Relaxed surfaces of CeHf3O8 (P-1)

Miller indices refer to the conventional cell with roughly a = 5.3 Å, b = 5.5 Å, c = 10.5 Å, alpha = 89.7°, beta = 89.1°, gamma = 81.4°. A slab's termination, or an adsorbate's site, needn't be the most stable one. Unless it was free, the lattice is the bulk crystal's, which may come from another functional.

A (11-2) slab with C added as an adsorbate (1 C, 6 Ce, 18 Hf and 48 O atoms, net moment 0.2 μB), relaxed in RPBE with the first 46 atoms held:
73
Lattice="7.095 0 0 0.185 13.4779 0 0 0 24.6183" pbc="T T F"
O 1.669 6.049 6.613
O 5.794 12.97 6.635
O 1.953 0.446 7.065
O 5.822 7.037 7.124
O 3.676 3.434 7.16
O 0.154 10.055 7.228
Ce 3.563 5.901 7.4
O 4.003 10.484 7.444
O 0.347 3.662 7.458
O 3.417 8.094 7.58
Hf 5.527 8.964 7.748
Hf 1.953 2.343 7.812
Hf 0.275 12.895 7.828
Ce 4.051 12.676 7.888
Hf 5.554 2.897 8.148
Hf 0.262 5.918 8.112
Hf 2.012 9.58 8.055
O 6.978 1.322 8.408
O 4.132 1.392 8.685
O 5.466 4.88 8.694
O 0.74 7.983 8.667
O 1.857 11.65 8.689
O 2.141 5.307 9.073
O 5.946 12.228 9.154
O 5.308 8.809 9.729
O 1.999 2.24 9.808
O 2.411 9.507 10.148
O 5.646 2.826 10.258
O 7.111 6.126 10.359
O 3.665 12.959 10.453
Hf 3.796 1.696 10.777
O 4.12 6.369 10.825
Ce 0.257 8.41 10.837
Hf 2.167 11.567 10.915
Hf 5.523 4.88 11.008
O 0.703 13.073 10.99
Hf 2.201 5.29 11.11
O 7.207 10.574 11.128
Hf 5.742 12.08 11.204
Ce 0.372 1.759 11.281
O 3.604 3.8 11.293
Hf 3.928 8.474 11.341
O 4.244 10.688 11.666
O 0.613 4.043 11.76
O 2.079 7.343 11.86
O 5.313 0.662 11.971
O 2.484 1.454 12.531
O 6.585 8.454 12.911
O 1.907 11.219 13.006
O 5.643 5.392 13.105
O 2.266 5.283 13.342
O 4.016 8.329 13.352
O 6.044 11.829 13.482
O 6.16 2.738 13.658
Hf 0.219 10.216 13.697
Hf 0.386 4.366 13.793
Hf 5.517 0.723 14.094
Hf 2.291 7.263 14.109
Ce 3.857 10.806 14.182
Ce 3.972 4.079 14.359
Hf 2.227 1.121 14.455
Hf 5.673 7.487 14.498
O 3.829 13.049 14.574
O 0.314 0.465 14.747
O 1.713 9.126 14.701
O 1.701 3.133 14.809
O 0.36 6.385 14.816
O 4.129 1.936 15.117
O 3.907 6.554 15.216
O 5.889 9.368 15.179
O 3.022 10.696 17.267
C 2.486 9.867 17.909
O 1.961 9.052 18.566

A (11-2) slab with O added as an adsorbate (6 Ce, 18 Hf and 49 O atoms), relaxed in RPBE with the first 46 atoms held:
73
Lattice="7.095 0 0 0.185 13.4779 0 0 0 24.6183" pbc="T T F"
O 1.669 6.049 6.613
O 5.794 12.97 6.635
O 1.953 0.446 7.065
O 5.822 7.037 7.124
O 3.676 3.434 7.16
O 0.154 10.055 7.228
Ce 3.563 5.901 7.4
O 4.003 10.484 7.444
O 0.347 3.662 7.458
O 3.417 8.094 7.58
Hf 5.527 8.964 7.748
Hf 1.953 2.343 7.812
Hf 0.275 12.895 7.828
Ce 4.051 12.676 7.888
Hf 5.554 2.897 8.148
Hf 0.262 5.918 8.112
Hf 2.012 9.58 8.055
O 6.978 1.322 8.408
O 4.132 1.392 8.685
O 5.466 4.88 8.694
O 0.74 7.983 8.667
O 1.857 11.65 8.689
O 2.141 5.307 9.073
O 5.946 12.228 9.154
O 5.308 8.809 9.729
O 1.999 2.24 9.808
O 2.411 9.507 10.148
O 5.646 2.826 10.258
O 7.111 6.126 10.359
O 3.665 12.959 10.453
Hf 3.796 1.696 10.777
O 4.12 6.369 10.825
Ce 0.257 8.41 10.837
Hf 2.167 11.567 10.915
Hf 5.523 4.88 11.008
O 0.703 13.073 10.99
Hf 2.201 5.29 11.11
O 7.207 10.574 11.128
Hf 5.742 12.08 11.204
Ce 0.372 1.759 11.281
O 3.604 3.8 11.293
Hf 3.928 8.474 11.341
O 4.244 10.688 11.666
O 0.613 4.043 11.76
O 2.079 7.343 11.86
O 5.313 0.662 11.971
O 5.719 7.927 12.319
O 2.417 1.356 12.384
O 1.951 11.406 12.961
O 5.59 4.84 13.079
O 6.979 2.2 13.442
O 2.258 5.285 13.398
O 3.559 8.805 13.405
O 6.057 11.997 13.43
O 0.733 8.829 13.74
Hf 0.429 4.274 13.935
Hf 2.159 7.283 13.961
Hf 5.72 0.592 14.064
Ce 3.852 10.96 14.231
Hf 5.753 7.8 14.315
Hf 0.53 10.746 14.294
Hf 2.22 1.19 14.367
O 4.311 2.058 14.546
O 0.26 6.44 14.624
O 3.907 13.15 14.665
Ce 4.111 4.257 14.758
O 0.487 0.125 14.881
O 3.99 6.787 14.912
O 1.925 3.14 14.951
O 5.753 9.705 15.044
O 2.103 10.683 15.486
O 6.247 3.842 15.653
O 5.457 4.808 16.375

A (11-2) slab with O added as an adsorbate (6 Ce, 18 Hf and 49 O atoms), relaxed in RPBE with the first 46 atoms held:
73
Lattice="7.095 0 0 0.185 13.4779 0 0 0 24.6183" pbc="T T F"
O 1.669 6.049 6.613
O 5.794 12.97 6.635
O 1.953 0.446 7.065
O 5.822 7.037 7.124
O 3.676 3.434 7.16
O 0.154 10.055 7.228
Ce 3.563 5.901 7.4
O 4.003 10.484 7.444
O 0.347 3.662 7.458
O 3.417 8.094 7.58
Hf 5.527 8.964 7.748
Hf 1.953 2.343 7.812
Hf 0.275 12.895 7.828
Ce 4.051 12.676 7.888
Hf 5.554 2.897 8.148
Hf 0.262 5.918 8.112
Hf 2.012 9.58 8.055
O 6.978 1.322 8.408
O 4.132 1.392 8.685
O 5.466 4.88 8.694
O 0.74 7.983 8.667
O 1.857 11.65 8.689
O 2.141 5.307 9.073
O 5.946 12.228 9.154
O 5.308 8.809 9.729
O 1.999 2.24 9.808
O 2.411 9.507 10.148
O 5.646 2.826 10.258
O 7.111 6.126 10.359
O 3.665 12.959 10.453
Hf 3.796 1.696 10.777
O 4.12 6.369 10.825
Ce 0.257 8.41 10.837
Hf 2.167 11.567 10.915
Hf 5.523 4.88 11.008
O 0.703 13.073 10.99
Hf 2.201 5.29 11.11
O 7.207 10.574 11.128
Hf 5.742 12.08 11.204
Ce 0.372 1.759 11.281
O 3.604 3.8 11.293
Hf 3.928 8.474 11.341
O 4.244 10.688 11.666
O 0.613 4.043 11.76
O 2.079 7.343 11.86
O 5.313 0.662 11.971
O 5.715 7.922 12.311
O 2.433 1.329 12.378
O 1.973 11.439 12.965
O 5.574 4.821 13.068
O 2.17 5.307 13.436
O 3.579 8.792 13.424
O 6.064 11.993 13.419
O 6.964 2.216 13.472
O 0.738 8.878 13.68
Hf 2.12 7.31 13.967
Hf 5.752 0.598 14.06
Hf 0.334 4.274 14.086
Ce 3.87 10.961 14.228
Hf 5.708 7.825 14.31
Hf 0.546 10.771 14.284
Hf 2.263 1.139 14.351
O 4.389 2.081 14.559
Ce 3.995 4.254 14.611
O 0.218 6.536 14.657
O 3.951 13.157 14.684
O 2.043 3.098 14.838
O 0.527 0.09 14.855
O 3.97 6.753 14.922
O 5.756 9.723 15.05
O 2.126 10.672 15.477
O 5.815 4.321 15.769
O 7.122 3.858 16.1

A (11-2) slab with O added as an adsorbate (6 Ce, 18 Hf and 49 O atoms), relaxed in RPBE with the first 46 atoms held:
73
Lattice="7.095 0 0 0.185 13.4779 0 0 0 24.6183" pbc="T T F"
O 1.669 6.049 6.613
O 5.794 12.97 6.635
O 1.953 0.446 7.065
O 5.822 7.037 7.124
O 3.676 3.434 7.16
O 0.154 10.055 7.228
Ce 3.563 5.901 7.4
O 4.003 10.484 7.444
O 0.347 3.662 7.458
O 3.417 8.094 7.58
Hf 5.527 8.964 7.748
Hf 1.953 2.343 7.812
Hf 0.275 12.895 7.828
Ce 4.051 12.676 7.888
Hf 5.554 2.897 8.148
Hf 0.262 5.918 8.112
Hf 2.012 9.58 8.055
O 6.978 1.322 8.408
O 4.132 1.392 8.685
O 5.466 4.88 8.694
O 0.74 7.983 8.667
O 1.857 11.65 8.689
O 2.141 5.307 9.073
O 5.946 12.228 9.154
O 5.308 8.809 9.729
O 1.999 2.24 9.808
O 2.411 9.507 10.148
O 5.646 2.826 10.258
O 7.111 6.126 10.359
O 3.665 12.959 10.453
Hf 3.796 1.696 10.777
O 4.12 6.369 10.825
Ce 0.257 8.41 10.837
Hf 2.167 11.567 10.915
Hf 5.523 4.88 11.008
O 0.703 13.073 10.99
Hf 2.201 5.29 11.11
O 7.207 10.574 11.128
Hf 5.742 12.08 11.204
Ce 0.372 1.759 11.281
O 3.604 3.8 11.293
Hf 3.928 8.474 11.341
O 4.244 10.688 11.666
O 0.613 4.043 11.76
O 2.079 7.343 11.86
O 5.313 0.662 11.971
O 2.418 1.377 12.35
O 5.735 7.925 12.309
O 5.593 4.822 13.048
O 1.957 11.378 12.966
O 2.268 5.309 13.426
O 3.614 8.768 13.428
O 6.028 12.005 13.432
O 0.073 2.018 13.593
O 0.737 8.853 13.768
Hf 0.367 4.281 14.043
Hf 2.17 7.301 13.968
Hf 5.547 0.589 14.11
Ce 3.876 10.968 14.229
Hf 2.193 1.328 14.322
Hf 5.803 7.865 14.303
O 4.223 2.149 14.383
Hf 0.559 10.817 14.358
O 0.277 6.481 14.648
O 3.834 13.214 14.614
Ce 4.147 4.354 14.736
O 0.976 13.171 14.897
O 4.063 6.743 14.962
O 1.922 3.225 15.058
O 5.778 9.75 15.064
O 6.047 4.103 15.509
O 2.19 10.595 15.486
O 6.708 0.096 15.739

A (11-2) slab with O added as an adsorbate (6 Ce, 18 Hf and 49 O atoms), relaxed in RPBE with the first 46 atoms held:
73
Lattice="7.095 0 0 0.185 13.4779 0 0 0 24.6183" pbc="T T F"
O 1.669 6.049 6.613
O 5.794 12.97 6.635
O 1.953 0.446 7.065
O 5.822 7.037 7.124
O 3.676 3.434 7.16
O 0.154 10.055 7.228
Ce 3.563 5.901 7.4
O 4.003 10.484 7.444
O 0.347 3.662 7.458
O 3.417 8.094 7.58
Hf 5.527 8.964 7.748
Hf 1.953 2.343 7.812
Hf 0.275 12.895 7.828
Ce 4.051 12.676 7.888
Hf 5.554 2.897 8.148
Hf 0.262 5.918 8.112
Hf 2.012 9.58 8.055
O 6.978 1.322 8.408
O 4.132 1.392 8.685
O 5.466 4.88 8.694
O 0.74 7.983 8.667
O 1.857 11.65 8.689
O 2.141 5.307 9.073
O 5.946 12.228 9.154
O 5.308 8.809 9.729
O 1.999 2.24 9.808
O 2.411 9.507 10.148
O 5.646 2.826 10.258
O 7.111 6.126 10.359
O 3.665 12.959 10.453
Hf 3.796 1.696 10.777
O 4.12 6.369 10.825
Ce 0.257 8.41 10.837
Hf 2.167 11.567 10.915
Hf 5.523 4.88 11.008
O 0.703 13.073 10.99
Hf 2.201 5.29 11.11
O 7.207 10.574 11.128
Hf 5.742 12.08 11.204
Ce 0.372 1.759 11.281
O 3.604 3.8 11.293
Hf 3.928 8.474 11.341
O 4.244 10.688 11.666
O 0.613 4.043 11.76
O 2.079 7.343 11.86
O 5.313 0.662 11.971
O 2.471 1.397 12.335
O 5.755 7.89 12.302
O 5.641 4.833 13.053
O 1.889 11.444 13.056
O 5.883 11.951 13.312
O 3.669 8.767 13.354
O 2.3 5.407 13.481
O 0.198 1.667 13.644
O 0.698 8.906 13.811
Hf 5.641 0.445 14.127
Hf 0.411 4.461 14.08
Hf 2.191 7.466 14.053
Ce 3.755 10.901 14.247
Hf 2.349 1.373 14.289
Hf 5.838 7.91 14.291
O 4.307 2.131 14.391
Hf 0.315 10.992 14.421
Ce 4.18 4.406 14.718
O 0.287 6.505 14.681
O 3.785 13.19 14.708
O 1.952 3.26 14.987
O 4.152 6.767 14.965
O 5.72 9.821 15.042
O 7.164 12.865 15.269
O 6.092 4.122 15.504
O 2.711 9.354 15.675
O 1.942 10.597 15.775

A (11-2) slab with O added as an adsorbate (6 Ce, 18 Hf and 49 O atoms), relaxed in RPBE with the first 46 atoms held:
73
Lattice="7.095 0 0 0.185 13.4779 0 0 0 24.6183" pbc="T T F"
O 1.669 6.049 6.613
O 5.794 12.97 6.635
O 1.953 0.446 7.065
O 5.822 7.037 7.124
O 3.676 3.434 7.16
O 0.154 10.055 7.228
Ce 3.563 5.901 7.4
O 4.003 10.484 7.444
O 0.347 3.662 7.458
O 3.417 8.094 7.58
Hf 5.527 8.964 7.748
Hf 1.953 2.343 7.812
Hf 0.275 12.895 7.828
Ce 4.051 12.676 7.888
Hf 5.554 2.897 8.148
Hf 0.262 5.918 8.112
Hf 2.012 9.58 8.055
O 6.978 1.322 8.408
O 4.132 1.392 8.685
O 5.466 4.88 8.694
O 0.74 7.983 8.667
O 1.857 11.65 8.689
O 2.141 5.307 9.073
O 5.946 12.228 9.154
O 5.308 8.809 9.729
O 1.999 2.24 9.808
O 2.411 9.507 10.148
O 5.646 2.826 10.258
O 7.111 6.126 10.359
O 3.665 12.959 10.453
Hf 3.796 1.696 10.777
O 4.12 6.369 10.825
Ce 0.257 8.41 10.837
Hf 2.167 11.567 10.915
Hf 5.523 4.88 11.008
O 0.703 13.073 10.99
Hf 2.201 5.29 11.11
O 7.207 10.574 11.128
Hf 5.742 12.08 11.204
Ce 0.372 1.759 11.281
O 3.604 3.8 11.293
Hf 3.928 8.474 11.341
O 4.244 10.688 11.666
O 0.613 4.043 11.76
O 2.079 7.343 11.86
O 5.313 0.662 11.971
O 5.741 7.942 12.323
O 2.449 1.377 12.373
O 5.597 4.838 13.048
O 1.929 11.408 12.984
O 6.082 11.999 13.328
O 2.282 5.292 13.419
O 3.588 8.765 13.423
O 7.092 2.107 13.507
O 0.735 8.84 13.884
Hf 0.389 4.238 14.01
Hf 2.172 7.281 13.976
Hf 5.698 0.51 14.103
Ce 3.849 10.953 14.21
Hf 2.393 1.315 14.34
Hf 5.828 7.857 14.312
O 4.33 2.099 14.428
Hf 0.517 10.838 14.413
O 0.283 6.452 14.636
Ce 4.187 4.359 14.734
O 3.925 13.187 14.658
O 0.546 0.13 14.915
O 1.987 3.195 15.025
O 4.066 6.735 14.968
O 5.737 9.757 15.049
O 6.076 4.085 15.505
O 2.192 10.698 15.5
O 6.963 12.671 15.702

A (11-2) slab (6 Ce, 18 Hf and 48 O atoms), relaxed in RPBE with the first 46 atoms held:
72
Lattice="7.095 0 0 0.185 13.4779 0 0 0 24.6183" pbc="T T F"
O 1.669 6.049 6.613
O 5.794 12.97 6.635
O 1.953 0.446 7.065
O 5.822 7.037 7.124
O 3.676 3.434 7.16
O 0.154 10.055 7.228
Ce 3.563 5.901 7.4
O 4.003 10.484 7.444
O 0.347 3.662 7.458
O 3.417 8.094 7.58
Hf 5.527 8.964 7.748
Hf 1.953 2.343 7.812
Hf 0.275 12.895 7.828
Ce 4.051 12.676 7.888
Hf 5.554 2.897 8.148
Hf 0.262 5.918 8.112
Hf 2.012 9.58 8.055
O 6.978 1.322 8.408
O 4.132 1.392 8.685
O 5.466 4.88 8.694
O 0.74 7.983 8.667
O 1.857 11.65 8.689
O 2.141 5.307 9.073
O 5.946 12.228 9.154
O 5.308 8.809 9.729
O 1.999 2.24 9.808
O 2.411 9.507 10.148
O 5.646 2.826 10.258
O 7.111 6.126 10.359
O 3.665 12.959 10.453
Hf 3.796 1.696 10.777
O 4.12 6.369 10.825
Ce 0.257 8.41 10.837
Hf 2.167 11.567 10.915
Hf 5.523 4.88 11.008
O 0.703 13.073 10.99
Hf 2.201 5.29 11.11
O 7.207 10.574 11.128
Hf 5.742 12.08 11.204
Ce 0.372 1.759 11.281
O 3.604 3.8 11.293
Hf 3.928 8.474 11.341
O 4.244 10.688 11.666
O 0.613 4.043 11.76
O 2.079 7.343 11.86
O 5.313 0.662 11.971
O 5.724 7.928 12.31
O 2.416 1.36 12.388
O 5.583 4.853 13.047
O 1.961 11.419 12.964
O 2.26 5.288 13.426
O 3.593 8.778 13.435
O 6.05 11.997 13.429
O 6.995 2.182 13.456
O 0.745 8.847 13.712
Hf 0.369 4.252 14.007
Hf 2.171 7.271 13.97
Hf 5.711 0.587 14.063
Ce 3.855 10.973 14.232
Hf 5.771 7.829 14.305
Hf 0.537 10.754 14.292
Hf 2.191 1.207 14.37
O 4.308 2.078 14.527
Ce 4.165 4.266 14.721
O 0.28 6.505 14.657
O 3.903 13.166 14.676
O 0.472 0.11 14.893
O 1.904 3.134 14.999
O 4.049 6.734 14.958
O 5.77 9.725 15.054
O 6.057 4.114 15.509
O 2.112 10.679 15.486

A (1-12) slab with C added as an adsorbate (1 C, 6 Ce, 18 Hf and 48 O atoms), relaxed in RPBE with the first 43 atoms held:
73
Lattice="8.2218 0 0 0.3918 12.6672 0 0 0 23.9127" pbc="T T F"
O 5.071 5.195 6.647
O 5.367 8.496 6.752
O 1.02 11.66 6.795
O 2.172 8.723 6.94
O 1.181 1.911 7.021
O 6.146 2.515 6.958
O 0.255 5.258 7.225
O 4.122 11.689 7.155
Ce 6.352 6.628 7.393
Hf 2.012 0.153 7.668
O 8.133 7.966 7.72
Hf 3.964 9.534 7.663
Ce 5.739 0.362 7.825
Hf 8.026 3.158 7.752
Hf 1.696 6.762 7.847
Hf 0.597 9.994 7.864
Hf 4.654 3.672 7.98
O 3.898 1.648 8.286
O 2.896 4.953 8.298
O 7.07 11.087 8.367
O 3.567 7.669 8.79
O 2.27 10.635 8.835
O 6.293 4.363 8.924
O 7.363 1.405 8.986
O 4.917 9.783 9.545
O 0.707 3.34 9.587
O 1.825 0.551 9.721
O 1.181 6.64 9.778
O 6.21 6.827 9.829
O 5.514 12.597 9.962
O 8.319 9.595 10.067
O 4.221 3.411 10.209
Ce 2.259 4.609 10.409
Hf 6.498 10.778 10.437
Hf 4.507 7.952 10.546
Hf 3.701 1.297 10.612
Hf 0.123 1.638 10.801
Hf 7.93 7.65 10.867
Hf 5.939 4.824 10.975
Ce 1.956 10.992 11.004
O 8.217 12.191 11.203
O 4.119 6.007 11.345
O 6.923 3.005 11.451
O 6.216 8.746 11.627
O 2.01 2.31 11.697
O 3.065 8.851 11.758
O 7.589 5.782 11.867
O 3.588 12.242 11.85
O 4.658 1.65 12.461
O 6.163 11.238 12.589
O 1.959 4.76 12.673
O 0.521 7.942 12.719
O 5.42 4.614 13.095
O 0.047 1.307 13.216
O 1.421 10.672 13.255
Hf 4.178 0.079 13.548
Hf 7.83 11.962 13.503
Hf 3.58 5.346 13.64
Hf 2.355 8.868 13.597
Hf 1.762 2.658 13.718
Ce 6.434 2.695 13.697
Hf 0.268 6.001 13.723
Ce 6.312 8.952 14.059
O 0.123 3.918 14.338
O 2.277 6.841 14.341
O 2.68 0.996 14.45
O 4.118 9.247 14.421
O 5.995 0.496 14.486
O 3.236 3.776 14.701
O 7.081 6.927 14.706
O 7.492 10.477 14.85
O 4.537 6.173 17.408
C 4.592 6.27 18.542

A (1-12) slab with C added as an adsorbate (1 C, 6 Ce, 18 Hf and 48 O atoms, net moment 1.3 μB), relaxed in RPBE with the first 43 atoms held:
73
Lattice="8.2218 0 0 0.3918 12.6672 0 0 0 23.9127" pbc="T T F"
O 5.071 5.195 6.647
O 5.367 8.496 6.752
O 1.02 11.66 6.795
O 2.172 8.723 6.94
O 1.181 1.911 7.021
O 6.146 2.515 6.958
O 0.255 5.258 7.225
O 4.122 11.689 7.155
Ce 6.352 6.628 7.393
Hf 2.012 0.153 7.668
O 8.133 7.966 7.72
Hf 3.964 9.534 7.663
Ce 5.739 0.362 7.825
Hf 8.026 3.158 7.752
Hf 1.696 6.762 7.847
Hf 0.597 9.994 7.864
Hf 4.654 3.672 7.98
O 3.898 1.648 8.286
O 2.896 4.953 8.298
O 7.07 11.087 8.367
O 3.567 7.669 8.79
O 2.27 10.635 8.835
O 6.293 4.363 8.924
O 7.363 1.405 8.986
O 4.917 9.783 9.545
O 0.707 3.34 9.587
O 1.825 0.551 9.721
O 1.181 6.64 9.778
O 6.21 6.827 9.829
O 5.514 12.597 9.962
O 8.319 9.595 10.067
O 4.221 3.411 10.209
Ce 2.259 4.609 10.409
Hf 6.498 10.778 10.437
Hf 4.507 7.952 10.546
Hf 3.701 1.297 10.612
Hf 0.123 1.638 10.801
Hf 7.93 7.65 10.867
Hf 5.939 4.824 10.975
Ce 1.956 10.992 11.004
O 8.217 12.191 11.203
O 4.119 6.007 11.345
O 6.923 3.005 11.451
O 6.214 8.743 11.621
O 2.011 2.309 11.694
O 3.065 8.848 11.756
O 3.591 12.242 11.847
O 7.59 5.781 11.863
O 4.658 1.648 12.459
O 6.168 11.232 12.586
O 1.963 4.757 12.671
O 0.518 7.944 12.718
O 5.419 4.621 13.092
O 0.051 1.302 13.215
O 1.423 10.671 13.258
Hf 4.179 0.077 13.547
Hf 7.831 11.962 13.506
Hf 3.58 5.343 13.642
Hf 2.356 8.867 13.597
Hf 1.762 2.655 13.717
Ce 6.433 2.699 13.701
Hf 0.269 5.998 13.724
Ce 6.318 8.952 14.06
O 0.129 3.918 14.339
O 2.275 6.839 14.339
O 2.681 0.994 14.449
O 4.119 9.242 14.418
O 5.994 0.486 14.486
O 3.239 3.771 14.7
O 7.088 6.924 14.709
O 7.495 10.475 14.854
O 4.624 6.063 17.359
C 4.854 6.104 18.475

A (1-12) slab with C added as an adsorbate (1 C, 6 Ce, 18 Hf and 48 O atoms, net moment 0.2 μB), relaxed in RPBE with the first 43 atoms held:
73
Lattice="8.2218 0 0 0.3918 12.6672 0 0 0 23.9127" pbc="T T F"
O 5.071 5.195 6.647
O 5.367 8.496 6.752
O 1.02 11.66 6.795
O 2.172 8.723 6.94
O 1.181 1.911 7.021
O 6.146 2.515 6.958
O 0.255 5.258 7.225
O 4.122 11.689 7.155
Ce 6.352 6.628 7.393
Hf 2.012 0.153 7.668
O 8.133 7.966 7.72
Hf 3.964 9.534 7.663
Ce 5.739 0.362 7.825
Hf 8.026 3.158 7.752
Hf 1.696 6.762 7.847
Hf 0.597 9.994 7.864
Hf 4.654 3.672 7.98
O 3.898 1.648 8.286
O 2.896 4.953 8.298
O 7.07 11.087 8.367
O 3.567 7.669 8.79
O 2.27 10.635 8.835
O 6.293 4.363 8.924
O 7.363 1.405 8.986
O 4.917 9.783 9.545
O 0.707 3.34 9.587
O 1.825 0.551 9.721
O 1.181 6.64 9.778
O 6.21 6.827 9.829
O 5.514 12.597 9.962
O 8.319 9.595 10.067
O 4.221 3.411 10.209
Ce 2.259 4.609 10.409
Hf 6.498 10.778 10.437
Hf 4.507 7.952 10.546
Hf 3.701 1.297 10.612
Hf 0.123 1.638 10.801
Hf 7.93 7.65 10.867
Hf 5.939 4.824 10.975
Ce 1.956 10.992 11.004
O 8.217 12.191 11.203
O 4.119 6.007 11.345
O 6.923 3.005 11.451
O 6.225 8.744 11.631
O 2.005 2.333 11.713
O 3.086 8.942 11.721
O 7.555 5.824 11.865
O 3.498 12.231 11.854
O 4.694 1.462 12.461
O 6.179 11.195 12.546
O 1.949 4.867 12.632
O 0.697 7.969 12.632
O 8.129 1.34 13.14
O 5.423 4.612 13.054
O 1.282 10.879 13.444
Hf 7.682 12.183 13.395
Hf 3.624 5.514 13.569
Ce 6.223 2.678 13.655
Hf 1.803 2.763 13.741
Hf 0.259 6.002 13.748
Hf 2.601 8.66 13.676
Hf 4.374 12.427 13.675
O 4.341 7.504 13.854
Ce 6.064 8.852 13.998
O 4.016 10.245 14.215
O 8.34 3.928 14.321
O 2.596 0.975 14.408
O 2.053 6.745 14.498
C 0.913 10.107 14.48
O 5.858 0.327 14.555
O 3.312 3.807 14.598
O 7.116 7.087 14.684
O 8 10.493 14.971

A (1-12) slab with O added as an adsorbate (6 Ce, 18 Hf and 49 O atoms), relaxed in RPBE with the first 43 atoms held:
73
Lattice="8.2218 0 0 0.3918 12.6672 0 0 0 23.9127" pbc="T T F"
O 5.071 5.195 6.647
O 5.367 8.496 6.752
O 1.02 11.66 6.795
O 2.172 8.723 6.94
O 1.181 1.911 7.021
O 6.146 2.515 6.958
O 0.255 5.258 7.225
O 4.122 11.689 7.155
Ce 6.352 6.628 7.393
Hf 2.012 0.153 7.668
O 8.133 7.966 7.72
Hf 3.964 9.534 7.663
Ce 5.739 0.362 7.825
Hf 8.026 3.158 7.752
Hf 1.696 6.762 7.847
Hf 0.597 9.994 7.864
Hf 4.654 3.672 7.98
O 3.898 1.648 8.286
O 2.896 4.953 8.298
O 7.07 11.087 8.367
O 3.567 7.669 8.79
O 2.27 10.635 8.835
O 6.293 4.363 8.924
O 7.363 1.405 8.986
O 4.917 9.783 9.545
O 0.707 3.34 9.587
O 1.825 0.551 9.721
O 1.181 6.64 9.778
O 6.21 6.827 9.829
O 5.514 12.597 9.962
O 8.319 9.595 10.067
O 4.221 3.411 10.209
Ce 2.259 4.609 10.409
Hf 6.498 10.778 10.437
Hf 4.507 7.952 10.546
Hf 3.701 1.297 10.612
Hf 0.123 1.638 10.801
Hf 7.93 7.65 10.867
Hf 5.939 4.824 10.975
Ce 1.956 10.992 11.004
O 8.217 12.191 11.203
O 4.119 6.007 11.345
O 6.923 3.005 11.451
O 6.226 8.788 11.564
O 3.024 8.961 11.638
O 1.991 2.387 11.748
O 3.529 12.237 11.819
O 7.457 5.889 11.918
O 4.682 1.497 12.437
O 1.888 5.313 12.463
O 6.159 11.225 12.495
O 0.574 8.044 12.665
O 5.31 4.482 13.043
O 8.175 1.242 13.084
O 1.376 10.686 13.136
Hf 7.823 11.915 13.428
Hf 3.593 5.621 13.49
Ce 6.29 2.541 13.603
O 4.338 7.628 13.649
Hf 2.583 8.889 13.593
Hf 4.495 12.363 13.634
Hf 0.308 6.28 13.739
Hf 1.78 2.497 13.872
O 8.243 3.996 13.956
Ce 6.128 8.959 14.012
O 4.019 10.314 14.208
O 5.937 0.381 14.45
O 2.711 0.854 14.488
O 3.027 3.924 14.477
O 2.068 7.006 14.53
O 7.085 7.151 14.75
O 7.405 10.393 14.758
O 8.315 3.09 15.143

A (1-12) slab with O added as an adsorbate (6 Ce, 18 Hf and 49 O atoms), relaxed in RPBE with the first 43 atoms held:
73
Lattice="8.2218 0 0 0.3918 12.6672 0 0 0 23.9127" pbc="T T F"
O 5.071 5.195 6.647
O 5.367 8.496 6.752
O 1.02 11.66 6.795
O 2.172 8.723 6.94
O 1.181 1.911 7.021
O 6.146 2.515 6.958
O 0.255 5.258 7.225
O 4.122 11.689 7.155
Ce 6.352 6.628 7.393
Hf 2.012 0.153 7.668
O 8.133 7.966 7.72
Hf 3.964 9.534 7.663
Ce 5.739 0.362 7.825
Hf 8.026 3.158 7.752
Hf 1.696 6.762 7.847
Hf 0.597 9.994 7.864
Hf 4.654 3.672 7.98
O 3.898 1.648 8.286
O 2.896 4.953 8.298
O 7.07 11.087 8.367
O 3.567 7.669 8.79
O 2.27 10.635 8.835
O 6.293 4.363 8.924
O 7.363 1.405 8.986
O 4.917 9.783 9.545
O 0.707 3.34 9.587
O 1.825 0.551 9.721
O 1.181 6.64 9.778
O 6.21 6.827 9.829
O 5.514 12.597 9.962
O 8.319 9.595 10.067
O 4.221 3.411 10.209
Ce 2.259 4.609 10.409
Hf 6.498 10.778 10.437
Hf 4.507 7.952 10.546
Hf 3.701 1.297 10.612
Hf 0.123 1.638 10.801
Hf 7.93 7.65 10.867
Hf 5.939 4.824 10.975
Ce 1.956 10.992 11.004
O 8.217 12.191 11.203
O 4.119 6.007 11.345
O 6.923 3.005 11.451
O 6.221 8.755 11.589
O 3.043 8.96 11.633
O 1.996 2.383 11.693
O 3.53 12.244 11.819
O 7.523 5.815 11.863
O 4.674 1.536 12.416
O 1.94 4.968 12.578
O 0.668 7.914 12.609
O 6.223 11.158 12.568
O 5.37 4.526 13.048
O 8.152 1.297 13.135
O 1.28 10.577 13.084
Hf 3.612 5.608 13.549
Hf 7.867 11.985 13.528
Ce 6.286 2.579 13.591
Hf 2.501 8.831 13.559
Hf 1.807 2.785 13.746
Hf 0.245 6.067 13.744
O 4.301 7.638 13.69
Hf 4.419 12.45 13.657
Ce 6.038 8.997 13.963
O 3.968 10.333 14.165
O 8.31 3.927 14.258
O 5.869 0.456 14.434
O 2.642 1.023 14.372
O 2.035 6.871 14.474
O 3.202 3.938 14.611
O 7.049 7.164 14.6
O 7.329 10.421 15.056
O 8.345 11.352 15.468
